Relaxed crystal structures

Na2NiSnO4 (P2/m), relaxed in r2SCAN+U:
{"group": "P2/m", "cell": {"a": 5.347, "b": 3.132, "c": 5.643, "beta": 108.25}, "sites": [["Na", "1a", 0, 0, 0], ["Na", "1e", 0.5, 0.5, 0], ["Ni", "1f", 0, 0.5, 0.5], ["Sn", "1g", 0.5, 0, 0.5], ["O", "2m", 0.2431, 0, 0.7023], ["O", "2n", 0.2687, 0.5, 0.2887]]}

Na2PbNiO4 (P2/m), relaxed in r2SCAN+U:
{"group": "P2/m", "cell": {"a": 5.445, "b": 3.235, "c": 5.681, "beta": 108.14}, "sites": [["Na", "1a", 0, 0, 0], ["Na", "1e", 0.5, 0.5, 0], ["Ni", "1f", 0, 0.5, 0.5], ["Pb", "1g", 0.5, 0, 0.5], ["O", "2m", 0.2332, 0, 0.706], ["O", "2n", 0.2513, 0.5, 0.2798]]}

Na2PbNiO4 (P2/c), relaxed in r2SCAN+U:
{"group": "P2/c", "cell": {"a": 5.699, "b": 6.355, "c": 5.535, "beta": 108.83}, "sites": [["Na", "2e", 0, 0.3608, 0.25], ["Na", "2e", 0, 0.8874, 0.25], ["Ni", "2f", 0.5, 0.1197, 0.25], ["Pb", "2f", 0.5, 0.6379, 0.25], ["O", "4g", 0.7166, 0.3731, 0.4808], ["O", "4g", 0.7093, 0.882, 0.4911]]}

Li2PbNiO4 (P2/c), relaxed in r2SCAN+U:
{"group": "P2/c", "cell": {"a": 5.184, "b": 6.282, "c": 5.369, "beta": 108.39}, "sites": [["Li", "2e", 0, 0.3264, 0.25], ["Li", "2e", 0, 0.9069, 0.25], ["Ni", "2f", 0.5, 0.1198, 0.25], ["Pb", "2f", 0.5, 0.6372, 0.25], ["O", "4g", 0.7371, 0.368, 0.4768], ["O", "4g", 0.7383, 0.8826, 0.496]]}

Li2PbNiO4 (P4122), relaxed in r2SCAN+U:
{"group": "P4_122", "cell": {"a": 6.063, "c": 8.955}, "sites": [["Pb", "4a", 0, 0.267, 0], ["Ni", "4b", 0.5, 0.7418, 0], ["Li", "4a", 0, 0.7464, 0], ["Li", "4b", 0.5, 0.2753, 0], ["O", "8d", 0.2529, 0.0006, 0.993], ["O", "8d", 0.2565, 0.5051, 0.0182]]}

Li2NiSnO4 (P4122), relaxed in r2SCAN+U:
{"group": "P4_122", "cell": {"a": 6.073, "c": 8.476}, "sites": [["Sn", "4a", 0, 0.2647, 0], ["Ni", "4b", 0.5, 0.2594, 0], ["Li", "4a", 0, 0.7429, 0], ["Li", "4b", 0.5, 0.72, 0], ["O", "8d", 0.2436, 0.0186, 0.9947], ["O", "8d", 0.2475, 0.4912, 0.998]]}

Na2NiSnO4 (C2/m), relaxed in r2SCAN+U:
{"group": "C2/m", "cell": {"a": 10.758, "b": 18.653, "c": 5.651, "beta": 108.39}, "sites": [["Ni", "2c", 0, 0, 0.5], ["Ni", "2d", 0, 0.5, 0.5], ["Ni", "4f", 0.25, 0.25, 0.5], ["Ni", "4h", 0, 0.3333, 0.5], ["Sn", "4h", 0, 0.1702, 0.5], ["Sn", "8j", 0.2557, 0.0854, 0.5002], ["Na", "4g", 0, 0.0807, 0], ["Na", "4g", 0, 0.2549, 0], ["Na", "4g", 0, 0.4161, 0], ["Na", "4i", 0.2524, 0, 0.0025], ["Na", "8j", 0.2561, 0.1709, 0.0084], ["O", "8j", 0.1186, 0.0848, 0.7013], ["O", "8j", 0.1172, 0.248, 0.707], ["O", "8j", 0.1208, 0.4172, 0.7085], ["O", "4i", 0.3638, 0, 0.711], ["O", "8j", 0.3656, 0.1656, 0.7074], ["O", "8j", 0.3713, 0.336, 0.7133], ["O", "4i", 0.3638, 0.5, 0.7025]]}

Na2PbNiO4 (P4122), relaxed in r2SCAN+U:
{"group": "P4_122", "cell": {"a": 6.423, "c": 9.111}, "sites": [["Pb", "4a", 0, 0.2651, 0], ["Ni", "4b", 0.5, 0.2608, 0], ["Na", "4a", 0, 0.7463, 0], ["Na", "4b", 0.5, 0.7387, 0], ["O", "8d", 0.2526, 0.0258, 0.9934], ["O", "8d", 0.2558, 0.479, 0.9849]]}

Na2PbNiO4 (C2/m), relaxed in r2SCAN+U:
{"group": "C2/m", "cell": {"a": 11.074, "b": 19.239, "c": 6.489, "beta": 124.66}, "sites": [["Pb", "4g", 0, 0.1712, 0], ["Pb", "8j", 0.2578, 0.0862, 0.0012], ["Ni", "2b", 0, 0.5, 0], ["Ni", "4e", 0.25, 0.25, 0], ["Ni", "2d", 0, 0.5, 0.5], ["Ni", "4g", 0, 0.3306, 0], ["Na", "2a", 0, 0, 0], ["Na", "4h", 0, 0.1741, 0.5], ["Na", "2c", 0, 0, 0.5], ["Na", "4h", 0, 0.3309, 0.5], ["Na", "8j", 0.2558, 0.0837, 0.5081], ["Na", "4f", 0.25, 0.25, 0.5], ["O", "8j", 0.9835, 0.0891, 0.2217], ["O", "8j", 0.993, 0.4234, 0.2306], ["O", "8j", 0.9836, 0.2531, 0.2087], ["O", "4i", 0.2727, 0, 0.2506], ["O", "8j", 0.2291, 0.331, 0.2055], ["O", "4i", 0.7378, 0, 0.2219], ["O", "8j", 0.7432, 0.3312, 0.2232]]}

Na2PbNiO4 (C2/c), relaxed in r2SCAN+U:
{"group": "C2/c", "cell": {"a": 20.285, "b": 9.11, "c": 14.339, "beta": 134.84}, "sites": [["Pb", "4a", 0, 0, 0], ["Pb", "8f", 0.3959, 0.0076, 0.5969], ["Pb", "8f", 0.157, 0.2509, 0.1106], ["Ni", "4c", 0.25, 0.25, 0], ["Ni", "8f", 0.1971, 0, 0.3013], ["Ni", "8f", 0.0503, 0.2447, 0.2025], ["Na", "4b", 0, 0.5, 0], ["Na", "4d", 0.25, 0.25, 0.5], ["Na", "8f", 0.2004, 0.5004, 0.3027], ["Na", "8f", 0.3995, 0.4955, 0.6055], ["Na", "8f", 0.1498, 0.7515, 0.0987], ["Na", "8f", 0.0544, 0.7544, 0.2055], ["O", "8f", 0.1488, 0.0074, 0.1085], ["O", "8f", 0.5448, 0.0129, 0.7013], ["O", "8f", 0.9457, 0.0131, 0.3062], ["O", "8f", 0.3419, 0.0054, 0.8983], ["O", "8f", 0.7477, 0.0155, 0.5073], ["O", "8f", 0.0102, 0.2433, 0.0157], ["O", "8f", 0.412, 0.242, 0.6174], ["O", "8f", 0.8109, 0.2344, 0.2113], ["O", "8f", 0.2073, 0.2347, 0.8148], ["O", "8f", 0.6095, 0.2381, 0.415]]}

Na2PbNiO4 (I212121), relaxed in r2SCAN+U:
{"group": "I2_12_12_1", "cell": {"a": 6.417, "b": 32.175, "c": 9.104}, "sites": [["Pb", "4a", 0.9833, 0, 0.25], ["Pb", "8d", 0.0082, 0.1982, 0.2574], ["Pb", "4b", 0.25, 0.0524, 0.5], ["Pb", "4b", 0.25, 0.6473, 0.5], ["Ni", "8d", 0.9993, 0.0995, 0.2497], ["Ni", "4b", 0.25, 0.2508, 0.5], ["Ni", "4b", 0.25, 0.4473, 0.5], ["Ni", "4b", 0.25, 0.8523, 0.5], ["Na", "4a", 0.9967, 0, 0.75], ["Na", "8d", 0.0016, 0.0997, 0.75], ["Na", "8d", 0.0026, 0.1999, 0.744], ["Na", "4b", 0.25, 0.0529, 0], ["Na", "4b", 0.25, 0.249, 0], ["Na", "4b", 0.25, 0.4496, 0], ["Na", "4b", 0.25, 0.6479, 0], ["Na", "4b", 0.25, 0.8503, 0], ["O", "8d", 0.2248, 0.0499, 0.2565], ["O", "8d", 0.2316, 0.2512, 0.2619], ["O", "8d", 0.2284, 0.4485, 0.2644], ["O", "8d", 0.2305, 0.6487, 0.2568], ["O", "8d", 0.2276, 0.8517, 0.2649], ["O", "8d", 0.9966, 0.0051, 0.4936], ["O", "8d", 0.0015, 0.2058, 0.4911], ["O", "8d", 0.0036, 0.4043, 0.4843], ["O", "8d", 0.996, 0.6043, 0.4846], ["O", "8d", 0.0017, 0.805, 0.4889]]}

Na2PbNiO4 (C2/m), relaxed in r2SCAN+U:
{"group": "C2/m", "cell": {"a": 11.092, "b": 32.125, "c": 6.476, "beta": 125.41}, "sites": [["Pb", "8j", 0.2436, 0.052, 0.4855], ["Pb", "4g", 0, 0.2004, 0], ["Pb", "4h", 0, 0.1999, 0.5], ["Pb", "4g", 0, 0.3968, 0], ["Ni", "4f", 0.25, 0.25, 0.5], ["Ni", "8j", 0.253, 0.1519, 0.4979], ["Ni", "4h", 0, 0.3976, 0.5], ["Ni", "2a", 0, 0, 0], ["Ni", "2c", 0, 0, 0.5], ["Na", "4e", 0.25, 0.25, 0], ["Na", "8j", 0.2551, 0.1504, 0.0136], ["Na", "8j", 0.2448, 0.0501, 0.9955], ["Na", "2b", 0, 0.5, 0], ["Na", "2d", 0, 0.5, 0.5], ["Na", "4g", 0, 0.3001, 0], ["Na", "4h", 0, 0.3018, 0.5], ["Na", "4g", 0, 0.1, 0], ["Na", "4h", 0, 0.0997, 0.5], ["O", "4i", 0.238, 0, 0.2516], ["O", "8j", 0.237, 0.2007, 0.2645], ["O", "8j", 0.2434, 0.3984, 0.2632], ["O", "4i", 0.238, 0, 0.7123], ["O", "8j", 0.2369, 0.2001, 0.7075], ["O", "8j", 0.2343, 0.3982, 0.7109], ["O", "8j", 0.0085, 0.0441, 0.2578], ["O", "8j", 0.0132, 0.1529, 0.2617], ["O", "8j", 0.0124, 0.2475, 0.263], ["O", "8j", 0.0147, 0.354, 0.2694], ["O", "8j", 0.01, 0.445, 0.2609]]}
